Relaxed structures from a DFT study of In on Al's site at the 1/2⟨110⟩ edge dislocation in Al (Fm-3m)

They can include metastable forms and reference structures, such as a clean host or a free molecule. Learned potentials proposed many of the starting structures, and made any amorphous part.

The defect in the dipole's cell (Al743In), relaxed in PBEsol with the first 502 atoms held:
744
Lattice="44.2214 0 0 0.0733 27.8419 2.4589 0 0 9.8355" pbc="T T T"
Al 5.705 1.381 0.748
Al 17.616 1.38 0.744
Al 8.663 1.494 0.717
Al 11.652 1.538 0.703
Al 14.649 1.497 0.713
Al 35.269 0.74 0.849
Al 29.39 0.795 0.841
Al 38.201 0.826 0.834
Al 26.454 0.918 0.82
Al 41.128 0.952 0.814
Al 23.516 1.069 0.798
Al 44.054 1.094 0.795
Al 2.763 1.239 0.775
Al 20.571 1.227 0.774
Al 29.549 7.71 0.784
Al 26.724 7.805 0.781
Al 23.913 7.932 0.781
Al 43.688 7.966 0.775
Al 2.254 8.104 0.787
Al 21.132 8.079 0.795
Al 18.395 8.247 0.841
Al 4.997 8.258 0.827
Al 32.329 0.727 0.852
Al 7.69 8.405 0.917
Al 15.707 8.394 0.939
Al 10.361 8.413 1.019
Al 13.035 8.398 1.031
Al 7.086 3.719 1.524
Al 16.238 3.718 1.517
Al 10.112 3.793 1.476
Al 13.195 3.79 1.47
Al 33.798 3.027 1.644
Al 27.994 3.139 1.628
Al 30.898 3.052 1.641
Al 36.697 3.073 1.636
Al 39.597 3.172 1.621
Al 25.085 3.265 1.61
Al 42.499 3.298 1.605
Al 1.188 3.435 1.587
Al 22.164 3.411 1.589
Al 4.118 3.578 1.564
Al 19.221 3.568 1.561
Al 25.406 10.202 1.598
Al 22.637 10.352 1.61
Al 3.505 10.539 1.625
Al 19.889 10.521 1.634
Al 22.864 17.443 1.628
Al 20.097 17.596 1.641
Al 6.101 17.719 1.649
Al 17.312 17.719 1.646
Al 8.904 17.8 1.65
Al 11.71 17.828 1.65
Al 14.514 17.8 1.649
Al 6.241 10.697 1.658
Al 17.155 10.689 1.668
Al 8.977 10.79 1.696
Al 11.7 10.8 1.716
Al 14.421 10.78 1.704
Al 11.655 6.036 2.095
Al 8.524 6.027 2.199
Al 14.783 6.018 2.173
Al 5.454 5.922 2.335
Al 17.883 5.912 2.322
Al 32.364 5.342 2.441
Al 29.497 5.393 2.436
Al 35.23 5.352 2.439
Al 38.097 5.42 2.431
Al 26.625 5.492 2.425
Al 40.967 5.527 2.42
Al 23.745 5.62 2.411
Al 43.842 5.652 2.407
Al 2.512 5.784 2.388
Al 20.845 5.761 2.386
Al 24.095 12.63 2.425
Al 21.346 12.799 2.448
Al 24.37 19.717 2.442
Al 1.468 26.739 2.443
Al 22.008 26.727 2.445
Al 4.394 26.88 2.424
Al 19.069 26.879 2.423
Al 7.321 27.003 2.404
Al 16.133 27.007 2.401
Al 4.802 12.976 2.467
Al 18.598 12.964 2.473
Al 7.563 13.094 2.491
Al 10.326 13.146 2.512
Al 13.083 13.143 2.515
Al 15.841 13.085 2.497
Al 21.592 19.866 2.459
Al 4.633 19.992 2.464
Al 18.784 19.995 2.46
Al 7.463 20.091 2.46
Al 10.297 20.148 2.455
Al 13.13 20.15 2.454
Al 15.961 20.096 2.456
Al 27.911 26.417 2.5
Al 24.955 26.569 2.469
Al 42.76 26.595 2.463
Al 22.045 1.147 3.245
Al 1.297 1.166 3.244
Al 4.233 1.311 3.221
Al 19.095 1.305 3.219
Al 7.181 1.444 3.191
Al 16.135 1.446 3.186
Al 10.153 1.526 3.166
Al 13.155 1.528 3.164
Al 28.135 7.753 3.241
Al 25.316 7.866 3.239
Al 0.865 8.034 3.237
Al 22.517 8.003 3.244
Al 33.799 0.723 3.311
Al 30.859 0.752 3.307
Al 36.736 0.776 3.302
Al 27.922 0.852 3.29
Al 39.665 0.886 3.283
Al 24.986 0.992 3.268
Al 42.591 1.023 3.263
Al 3.632 8.179 3.261
Al 19.757 8.16 3.271
Al 6.349 8.34 3.325
Al 17.047 8.333 3.343
Al 22.78 15.08 3.26
Al 20.027 15.244 3.281
Al 6.145 15.385 3.292
Al 17.263 15.379 3.293
Al 8.927 15.467 3.3
Al 11.709 15.494 3.305
Al 14.488 15.464 3.302
Al 26.151 21.96 3.344
Al 23.22 22.108 3.301
Al 3.112 22.243 3.283
Al 20.329 22.245 3.282
Al 5.983 22.359 3.272
Al 8.851 22.444 3.263
Al 14.583 22.448 3.261
Al 17.453 22.364 3.269
Al 11.717 22.477 3.258
Al 9.027 8.428 3.433
Al 11.697 8.394 3.499
Al 14.37 8.41 3.452
Al 11.652 3.796 3.923
Al 2.65 3.506 4.036
Al 20.697 3.488 4.035
Al 17.735 3.647 4
Al 5.596 3.651 4.005
Al 8.59 3.769 3.958
Al 14.726 3.768 3.95
Al 32.348 3.03 4.102
Al 35.247 3.042 4.1
Al 29.447 3.089 4.094
Al 38.147 3.118 4.088
Al 26.541 3.199 4.078
Al 41.047 3.233 4.072
Al 23.627 3.337 4.059
Al 43.952 3.366 4.055
Al 26.798 10.138 4.054
Al 24.019 10.274 4.062
Al 21.261 10.434 4.079
Al 2.13 10.458 4.072
Al 4.874 10.62 4.099
Al 18.521 10.609 4.109
Al 15.787 10.747 4.146
Al 7.609 10.757 4.136
Al 24.239 17.359 4.075
Al 21.483 17.522 4.095
Al 4.702 17.663 4.107
Al 18.706 17.662 4.103
Al 7.502 17.765 4.108
Al 10.307 17.821 4.109
Al 13.113 17.821 4.108
Al 15.914 17.766 4.107
Al 24.828 24.307 4.126
Al 1.567 24.467 4.101
Al 21.895 24.46 4.102
Al 4.472 24.598 4.084
Al 18.979 24.6 4.082
Al 7.372 24.71 4.068
Al 16.072 24.715 4.065
Al 10.271 24.779 4.057
Al 13.17 24.782 4.056
Al 10.341 10.801 4.169
Al 13.059 10.794 4.173
Al 10.096 6.039 4.586
Al 13.213 6.032 4.57
Al 6.968 5.985 4.738
Al 16.353 5.978 4.715
Al 19.376 5.836 4.822
Al 3.973 5.853 4.828
Al 11.724 27.094 4.846
Al 33.797 5.339 4.899
Al 28.062 5.438 4.89
Al 30.931 5.361 4.898
Al 36.663 5.38 4.894
Al 39.532 5.47 4.885
Al 25.187 5.554 4.878
Al 42.403 5.588 4.873
Al 1.063 5.718 4.858
Al 22.299 5.689 4.859
Al 25.473 12.552 4.875
Al 22.72 12.714 4.894
Al 3.424 12.899 4.914
Al 19.973 12.884 4.919
Al 6.181 13.042 4.938
Al 17.221 13.032 4.944
Al 22.986 19.793 4.912
Al 20.191 19.933 4.919
Al 6.047 20.046 4.921
Al 17.374 20.05 4.917
Al 8.88 20.126 4.916
Al 14.546 20.129 4.914
Al 11.713 20.156 4.913
Al 26.432 26.49 4.943
Al 23.481 26.648 4.915
Al 44.226 26.667 4.911
Al 2.931 26.811 4.892
Al 20.538 26.804 4.893
Al 5.857 26.946 4.872
Al 17.601 26.947 4.871
Al 8.787 27.05 4.854
Al 14.664 27.054 4.852
Al 8.945 13.128 4.961
Al 14.462 13.121 4.967
Al 11.705 13.151 4.976
Al 29.393 26.355 4.975
Al 8.663 1.494 5.635
Al 11.652 1.538 5.621
Al 14.649 1.497 5.631
Al 26.454 0.919 5.738
Al 41.128 0.952 5.732
Al 23.516 1.069 5.716
Al 44.054 1.094 5.713
Al 2.763 1.239 5.692
Al 20.571 1.227 5.692
Al 5.705 1.381 5.666
Al 17.616 1.38 5.662
Al 29.549 7.71 5.702
Al 26.724 7.805 5.698
Al 23.913 7.932 5.698
Al 43.688 7.966 5.693
Al 2.254 8.104 5.704
Al 21.132 8.079 5.712
Al 4.997 8.258 5.745
Al 24.154 14.994 5.707
Al 21.405 15.164 5.73
Al 4.758 15.325 5.746
Al 18.647 15.317 5.747
Al 21.772 22.178 5.749
Al 4.548 22.304 5.736
Al 18.89 22.308 5.734
Al 7.418 22.407 5.726
Al 16.018 22.412 5.723
Al 10.284 22.468 5.719
Al 13.15 22.47 5.718
Al 32.329 0.727 5.77
Al 35.269 0.74 5.767
Al 29.39 0.795 5.759
Al 38.201 0.826 5.752
Al 18.395 8.247 5.759
Al 7.69 8.405 5.835
Al 7.536 15.433 5.756
Al 15.876 15.428 5.757
Al 10.318 15.488 5.762
Al 13.099 15.486 5.763
Al 24.678 22.036 5.776
Al 10.361 8.413 5.937
Al 13.035 8.397 5.948
Al 15.707 8.394 5.856
Al 7.086 3.719 6.442
Al 16.238 3.718 6.435
Al 10.112 3.792 6.393
Al 13.195 3.789 6.388
Al 27.994 3.139 6.546
Al 39.597 3.172 6.539
Al 25.085 3.265 6.528
Al 42.499 3.298 6.522
Al 1.188 3.435 6.505
Al 22.164 3.411 6.507
Al 4.118 3.578 6.481
Al 19.221 3.568 6.479
Al 25.406 10.202 6.516
Al 22.637 10.352 6.528
Al 3.505 10.539 6.543
Al 22.864 17.443 6.545
Al 20.435 24.532 6.55
Al 5.922 24.658 6.534
Al 17.525 24.662 6.532
Al 8.822 24.752 6.52
Al 11.72 24.79 6.514
Al 14.621 24.756 6.518
Al 33.798 3.027 6.561
Al 30.898 3.052 6.558
Al 36.697 3.073 6.554
Al 19.889 10.521 6.552
Al 6.241 10.697 6.576
Al 17.155 10.689 6.586
Al 8.977 10.79 6.614
Al 11.7 10.8 6.634
Al 14.421 10.78 6.622
Al 20.097 17.596 6.559
Al 6.101 17.719 6.567
Al 17.312 17.719 6.564
Al 8.904 17.8 6.567
Al 11.71 17.828 6.567
Al 14.514 17.8 6.566
Al 26.307 24.227 6.601
Al 23.359 24.385 6.572
Al 3.02 24.534 6.551
Al 11.655 6.036 7.013
Al 8.525 6.027 7.116
Al 14.782 6.018 7.09
Al 17.883 5.912 7.24
Al 38.097 5.42 7.349
Al 26.625 5.492 7.343
Al 40.967 5.527 7.338
Al 23.745 5.62 7.328
Al 43.842 5.652 7.325
Al 2.512 5.784 7.306
Al 20.845 5.761 7.304
Al 5.454 5.922 7.253
Al 24.095 12.63 7.343
Al 4.394 26.88 7.342
Al 19.069 26.879 7.341
Al 7.321 27.003 7.321
Al 16.133 27.007 7.319
Al 10.255 27.081 7.307
Al 13.195 27.084 7.307
Al 32.364 5.342 7.358
Al 29.497 5.393 7.354
Al 35.23 5.352 7.356
Al 21.346 12.799 7.365
Al 4.802 12.976 7.385
Al 18.598 12.964 7.391
Al 7.563 13.094 7.408
Al 10.326 13.146 7.43
Al 13.083 13.143 7.433
Al 15.841 13.085 7.415
Al 24.37 19.717 7.36
Al 21.592 19.866 7.376
Al 4.633 19.992 7.382
Al 18.784 19.995 7.377
Al 7.463 20.091 7.377
Al 10.297 20.148 7.373
Al 13.13 20.15 7.372
Al 15.961 20.096 7.374
Al 27.911 26.417 7.418
Al 24.955 26.569 7.387
Al 42.76 26.595 7.38
Al 1.468 26.739 7.361
Al 22.008 26.727 7.363
Al 4.233 1.311 8.139
Al 19.095 1.305 8.136
Al 7.181 1.444 8.108
Al 16.135 1.446 8.104
Al 10.153 1.526 8.083
Al 13.154 1.528 8.081
Al 33.799 0.723 8.229
Al 30.859 0.752 8.224
Al 36.736 0.776 8.219
Al 27.922 0.852 8.207
Al 39.665 0.886 8.2
Al 24.986 0.992 8.185
Al 42.591 1.023 8.18
Al 22.045 1.147 8.163
Al 1.297 1.166 8.161
Al 28.135 7.753 8.158
Al 25.316 7.866 8.156
Al 0.865 8.034 8.155
Al 22.518 8.003 8.161
Al 3.632 8.179 8.178
Al 19.757 8.159 8.188
Al 6.349 8.34 8.242
Al 22.78 15.08 8.178
Al 20.027 15.244 8.198
Al 6.145 15.385 8.21
Al 17.263 15.379 8.211
Al 8.927 15.467 8.218
Al 11.709 15.494 8.223
Al 14.488 15.464 8.22
Al 23.22 22.108 8.219
Al 3.112 22.243 8.201
Al 20.329 22.245 8.2
Al 5.983 22.359 8.19
Al 8.851 22.444 8.18
Al 14.583 22.448 8.178
Al 17.453 22.364 8.187
Al 11.717 22.477 8.176
Al 17.047 8.334 8.26
Al 26.151 21.96 8.262
Al 9.026 8.428 8.35
Al 11.697 8.394 8.416
Al 14.37 8.41 8.369
Al 11.652 3.796 8.841
Al 17.735 3.647 8.917
Al 5.597 3.651 8.922
Al 8.59 3.769 8.875
Al 14.726 3.768 8.867
Al 32.348 3.03 9.02
Al 35.247 3.042 9.017
Al 29.447 3.089 9.011
Al 38.147 3.118 9.005
Al 26.541 3.199 8.996
Al 41.047 3.233 8.989
Al 23.627 3.337 8.976
Al 43.952 3.366 8.972
Al 2.649 3.506 8.953
Al 20.697 3.488 8.953
Al 26.798 10.138 8.971
Al 24.019 10.274 8.979
Al 21.261 10.434 8.996
Al 2.13 10.458 8.99
Al 4.874 10.62 9.017
Al 18.522 10.609 9.026
Al 24.239 17.359 8.993
Al 21.483 17.522 9.012
Al 4.702 17.663 9.024
Al 18.706 17.662 9.021
Al 7.502 17.765 9.025
Al 10.307 17.821 9.026
Al 13.113 17.821 9.025
Al 15.914 17.766 9.024
Al 24.828 24.307 9.044
Al 1.567 24.467 9.018
Al 21.895 24.46 9.019
Al 4.472 24.598 9.001
Al 18.979 24.6 8.999
Al 7.372 24.71 8.985
Al 16.072 24.715 8.983
Al 10.271 24.779 8.975
Al 13.17 24.782 8.974
Al 15.787 10.747 9.063
Al 7.609 10.757 9.053
Al 10.341 10.801 9.086
Al 13.059 10.794 9.09
Al 10.095 6.039 9.503
Al 13.213 6.032 9.488
Al 16.352 5.978 9.631
Al 19.376 5.836 9.739
Al 3.973 5.853 9.745
Al 6.968 5.985 9.654
Al 33.797 5.339 9.816
Al 28.062 5.438 9.807
Al 30.931 5.361 9.815
Al 36.663 5.38 9.811
Al 39.532 5.47 9.802
Al 25.187 5.554 9.795
Al 42.403 5.588 9.79
Al 1.063 5.718 9.775
Al 22.299 5.689 9.777
Al 25.473 12.552 9.792
Al 22.72 12.714 9.812
Al 3.424 12.899 9.832
Al 19.973 12.884 9.837
Al 22.986 19.793 9.829
Al 20.191 19.933 9.836
Al 6.047 20.046 9.838
Al 17.374 20.05 9.834
Al 8.88 20.126 9.833
Al 14.546 20.129 9.831
Al 11.713 20.156 9.83
Al 23.481 26.648 9.833
Al 44.226 26.667 9.828
Al 2.931 26.811 9.81
Al 20.538 26.804 9.81
Al 5.857 26.946 9.79
Al 17.601 26.948 9.788
Al 8.787 27.05 9.771
Al 11.724 27.094 9.764
Al 14.664 27.054 9.77
Al 6.181 13.042 9.855
Al 17.221 13.032 9.861
Al 8.945 13.128 9.878
Al 14.462 13.122 9.884
Al 11.705 13.151 9.893
Al 29.393 26.355 9.893
Al 26.432 26.49 9.86
Al 24.154 14.994 10.624
Al 21.405 15.164 10.648
Al 7.418 22.407 10.643
Al 16.018 22.412 10.64
Al 10.284 22.468 10.636
Al 13.15 22.47 10.635
Al 4.758 15.325 10.664
Al 18.647 15.317 10.664
Al 7.536 15.433 10.673
Al 15.876 15.428 10.674
Al 10.318 15.488 10.68
Al 13.099 15.486 10.681
Al 24.677 22.036 10.693
Al 21.772 22.178 10.667
Al 4.548 22.304 10.654
Al 18.89 22.308 10.651
Al 17.525 24.662 11.449
Al 8.822 24.751 11.437
Al 11.72 24.79 11.431
Al 14.621 24.756 11.435
Al 26.307 24.227 11.519
Al 23.359 24.385 11.489
Al 3.02 24.534 11.468
Al 20.435 24.532 11.468
Al 5.922 24.658 11.452
Al 10.255 27.081 12.225
Al 13.195 27.084 12.224
Al 32.379 7.659 0.787
Al 35.212 7.666 0.786
Al 38.049 7.729 0.78
Al 40.878 7.834 0.775
Al 31.048 17.028 1.532
Al 33.735 17.02 1.521
Al 30.99 10.006 1.592
Al 33.792 9.978 1.593
Al 36.602 10.009 1.593
Al 28.192 10.082 1.593
Al 39.41 10.097 1.593
Al 42.201 10.231 1.595
Al 0.752 10.379 1.605
In 36.524 17.034 1.552
Al 28.332 17.109 1.566
Al 39.329 17.144 1.598
Al 25.606 17.272 1.602
Al 42.031 17.296 1.619
Al 0.546 17.454 1.637
Al 3.312 17.599 1.646
Al 32.447 19.423 2.198
Al 35.119 19.504 2.214
Al 29.777 19.415 2.285
Al 37.827 19.514 2.336
Al 32.403 12.324 2.396
Al 35.182 12.306 2.4
Al 29.624 12.375 2.4
Al 37.973 12.364 2.407
Al 26.854 12.481 2.41
Al 40.747 12.504 2.413
Al 43.514 12.654 2.426
Al 2.048 12.817 2.445
Al 27.096 19.546 2.388
Al 40.522 19.578 2.419
Al 43.262 19.732 2.456
Al 1.823 19.868 2.465
Al 30.875 26.313 2.53
Al 33.873 26.285 2.535
Al 36.866 26.338 2.518
Al 39.823 26.454 2.488
Al 30.963 7.678 3.245
Al 33.795 7.656 3.246
Al 36.631 7.692 3.243
Al 39.465 7.778 3.237
Al 42.286 7.898 3.233
Al 36.558 14.623 3.245
Al 31.037 14.685 3.188
Al 33.798 14.664 3.181
Al 28.278 14.766 3.21
Al 39.319 14.786 3.221
Al 25.526 14.909 3.235
Al 42.081 14.933 3.245
Al 0.615 15.096 3.267
Al 3.375 15.254 3.282
Al 41.555 21.984 3.326
Al 0.237 22.116 3.298
Al 38.583 21.886 3.417
Al 29.192 21.826 3.463
Al 32.325 21.786 3.59
Al 35.438 21.821 3.574
Al 32.426 17.02 3.981
Al 29.703 17.057 4.008
Al 26.973 17.184 4.044
Al 29.591 10.039 4.051
Al 32.392 9.988 4.051
Al 35.197 9.989 4.054
Al 38.007 10.049 4.054
Al 40.806 10.164 4.052
Al 43.589 10.303 4.057
Al 35.135 17.002 4.056
Al 37.925 17.068 4.083
Al 40.648 17.218 4.066
Al 43.385 17.376 4.091
Al 1.922 17.528 4.102
Al 42.875 24.328 4.119
Al 30.806 24.042 4.213
Al 33.871 24.034 4.234
Al 27.793 24.15 4.163
Al 36.947 24.074 4.196
Al 39.942 24.195 4.153
Al 33.791 19.422 4.648
Al 31.117 19.407 4.69
Al 36.465 19.393 4.714
Al 28.442 19.463 4.8
Al 39.156 19.508 4.831
Al 31.013 12.342 4.855
Al 33.793 12.319 4.854
Al 36.578 12.332 4.873
Al 28.238 12.422 4.863
Al 39.36 12.44 4.867
Al 42.133 12.575 4.877
Al 0.671 12.736 4.894
Al 25.74 19.634 4.88
Al 41.878 19.658 4.902
Al 0.425 19.801 4.922
Al 3.226 19.932 4.924
Al 41.295 26.525 4.935
Al 32.37 26.289 4.995
Al 35.374 26.3 4.987
Al 38.348 26.39 4.964
Al 32.415 14.667 5.639
Al 32.379 7.661 5.704
Al 35.213 7.668 5.704
Al 38.049 7.73 5.699
Al 40.877 7.836 5.693
Al 29.657 14.717 5.657
Al 35.173 14.659 5.667
Al 37.944 14.722 5.687
Al 26.901 14.832 5.681
Al 40.705 14.853 5.69
Al 43.459 15.014 5.715
Al 1.994 15.177 5.733
Al 1.676 22.18 5.749
Al 27.65 21.885 5.849
Al 40.08 21.915 5.82
Al 43.012 22.05 5.768
Al 37.023 21.803 5.932
Al 30.763 21.792 6.001
Al 33.87 21.786 6.05
Al 31.066 17.029 6.448
Al 33.778 17.013 6.445
Al 30.99 10.007 6.509
Al 33.794 9.983 6.509
Al 36.602 10.012 6.514
Al 28.193 10.083 6.511
Al 39.408 10.104 6.51
Al 42.2 10.231 6.512
Al 0.752 10.379 6.522
Al 36.524 17.029 6.467
Al 28.337 17.11 6.483
Al 39.283 17.134 6.502
Al 25.607 17.272 6.52
Al 42.011 17.296 6.538
Al 0.54 17.454 6.555
Al 3.31 17.599 6.564
Al 29.292 24.082 6.647
Al 38.445 24.114 6.63
Al 41.409 24.256 6.593
Al 0.113 24.398 6.568
Al 32.336 24.03 6.69
Al 35.42 24.034 6.669
Al 32.453 19.421 7.119
Al 35.13 19.414 7.125
Al 29.781 19.414 7.202
Al 37.812 19.424 7.224
Al 32.401 12.322 7.312
Al 35.184 12.323 7.321
Al 29.624 12.374 7.317
Al 37.97 12.386 7.327
Al 26.854 12.481 7.327
Al 40.749 12.501 7.329
Al 43.514 12.654 7.343
Al 27.098 19.546 7.306
Al 40.507 19.578 7.337
Al 2.049 12.817 7.362
Al 43.256 19.73 7.373
Al 1.821 19.867 7.383
Al 30.876 26.312 7.447
Al 36.864 26.335 7.435
Al 39.822 26.452 7.407
Al 33.876 26.283 7.451
Al 31.034 14.684 8.106
Al 33.788 14.657 8.102
Al 36.557 14.692 8.129
Al 28.277 14.766 8.127
Al 39.33 14.78 8.142
Al 30.963 7.678 8.162
Al 33.795 7.656 8.163
Al 36.631 7.692 8.16
Al 39.465 7.778 8.154
Al 42.287 7.897 8.15
Al 25.526 14.909 8.153
Al 42.084 14.931 8.163
Al 0.616 15.096 8.183
Al 3.375 15.254 8.199
Al 41.552 21.981 8.245
Al 0.235 22.115 8.216
Al 38.559 21.839 8.329
Al 29.192 21.825 8.38
Al 32.325 21.785 8.507
Al 35.426 21.809 8.457
Al 32.423 17.015 8.901
Al 35.131 17.032 8.853
Al 29.701 17.057 8.921
Al 37.917 17.077 8.885
Al 29.59 10.038 8.969
Al 32.388 9.982 8.967
Al 35.196 9.985 8.969
Al 38.008 10.047 8.968
Al 40.81 10.157 8.967
Al 43.59 10.303 8.975
Al 26.972 17.185 8.961
Al 40.643 17.209 8.982
Al 43.384 17.376 9.004
Al 1.921 17.529 9.019
Al 42.874 24.328 9.037
Al 30.805 24.042 9.13
Al 33.875 24.035 9.148
Al 27.793 24.149 9.081
Al 36.942 24.068 9.108
Al 39.931 24.18 9.066
Al 31.117 19.407 9.608
Al 33.794 19.422 9.574
Al 36.469 19.47 9.601
Al 28.442 19.463 9.717
Al 31.01 12.339 9.773
Al 33.784 12.298 9.769
Al 36.578 12.324 9.776
Al 28.237 12.42 9.781
Al 39.37 12.417 9.781
Al 42.135 12.574 9.795
Al 0.672 12.735 9.811
Al 39.152 19.482 9.757
Al 25.74 19.635 9.798
Al 41.875 19.655 9.817
Al 0.424 19.8 9.839
Al 3.226 19.932 9.842
Al 32.371 26.289 9.912
Al 35.375 26.301 9.905
Al 38.347 26.39 9.879
Al 41.293 26.522 9.85
Al 35.15 14.601 10.555
Al 29.653 14.715 10.574
Al 32.407 14.664 10.559
Al 37.965 14.659 10.577
Al 26.9 14.832 10.599
Al 40.71 14.851 10.61
Al 43.463 15.012 10.632
Al 1.994 15.176 10.651
Al 40.069 21.907 10.732
Al 43.009 22.048 10.685
Al 1.675 22.18 10.666
Al 27.651 21.884 10.767
Al 30.764 21.793 10.918
Al 36.999 21.837 10.865
Al 33.864 21.807 10.962
Al 38.449 24.126 11.544
Al 41.408 24.255 11.507
Al 0.113 24.398 11.486
Al 32.332 24.034 11.608
Al 35.413 24.045 11.597
Al 29.293 24.082 11.564
